Relaxed point defects in UAl4C4 (I4/m)

Each is one defect in a periodic cell, named by the atoms that it adds and removes. Nearby atoms may have rearranged, and its site needn't be the most stable one. Unless it was free, the lattice is the bulk crystal's, which may come from another functional.

One Al vacancy (Al39C40U10, net moment 2.7 μB), relaxed in r2SCAN:
89
Lattice="4.0822 4.0817 8.1583 8.1645 8.1633 0 -0.0079 16.3346 16.3167" pbc="T T T"
U 8.175 8.209 0.392
Al 5.552 6.974 1.625
C 0.627 1.833 1.75
U 4.011 4.047 1.838
C 2.015 4.767 3.248
C 4.772 6.076 3.228
Al 1.42 2.888 3.252
Al 1.144 5.538 4.876
Al 5.505 6.966 4.865
C 6.109 8.843 4.916
C 8.858 10.168 4.907
Al 6.987 10.761 4.913
C 4.687 5.897 6.311
C 2.012 4.771 6.503
Al 2.915 6.664 6.53
Al 9.623 11.062 6.516
C 6.103 11.533 6.526
Al 5.259 9.589 6.572
U 7.996 8.085 6.874
Al 2.611 9.296 8.148
C 8.904 10.189 8.142
U 4.09 12.222 8.139
Al 9.312 13.702 8.147
C 7.442 14.302 8.15
C 2.028 7.425 8.151
C 6.301 8.888 8.156
Al 7.049 10.826 8.155
Al 5.262 9.595 9.731
C 3.382 10.192 9.77
Al 1.473 11.067 9.776
C 6.11 11.532 9.784
C 10.168 12.936 9.787
Al 6.69 13.41 9.789
C 4.786 14.266 9.787
Al 11.09 14.848 9.787
U 8.152 16.321 9.772
Al 2.617 9.311 11.412
Al 6.982 10.752 11.418
U 4.085 12.238 11.399
Al 9.316 13.705 11.417
C 7.448 14.303 11.423
Al 5.546 15.159 11.422
C 10.194 15.597 11.425
C 6.121 17.038 11.413
C 8.874 18.334 11.405
C 3.36 10.222 13.041
C 6.102 11.522 13.046
C 2.042 12.951 13.045
Al 2.916 14.856 13.044
U 8.167 16.32 13.04
Al 9.626 19.241 13.037
Al 6.699 13.391 13.05
C 4.793 14.257 13.052
Al 5.234 17.785 13.062
U 4.073 12.238 14.661
Al 1.163 13.716 14.686
C 7.467 14.274 14.692
Al 5.557 15.147 14.681
C 2.034 15.614 14.673
C 6.163 17.016 14.664
Al 10.768 17.493 14.673
C 8.868 18.346 14.673
Al 6.997 18.943 14.666
C 4.79 14.249 16.306
Al 2.916 14.852 16.301
Al 5.284 17.771 16.303
C 3.437 18.413 16.291
Al 9.621 19.239 16.307
C 6.112 19.693 16.3
C 10.207 21.113 16.31
Al 6.685 21.568 16.294
C 6.149 17.021 17.948
Al 2.533 17.57 17.854
Al 6.992 18.94 17.941
Al 9.317 21.878 17.944
C 7.442 22.441 17.94
C 10.205 23.788 17.922
Al 11.083 23.019 19.548
Al 5.233 17.797 19.574
C 3.345 18.385 19.558
C 6.104 19.684 19.582
Al 6.674 21.554 19.575
U 8.159 24.487 19.931
C 7.428 22.467 21.225
C 10.198 23.766 21.19
Al 10.759 25.645 21.197
U 4.073 20.399 21.512
C 11.534 26.55 22.803
Al 6.589 21.627 22.917
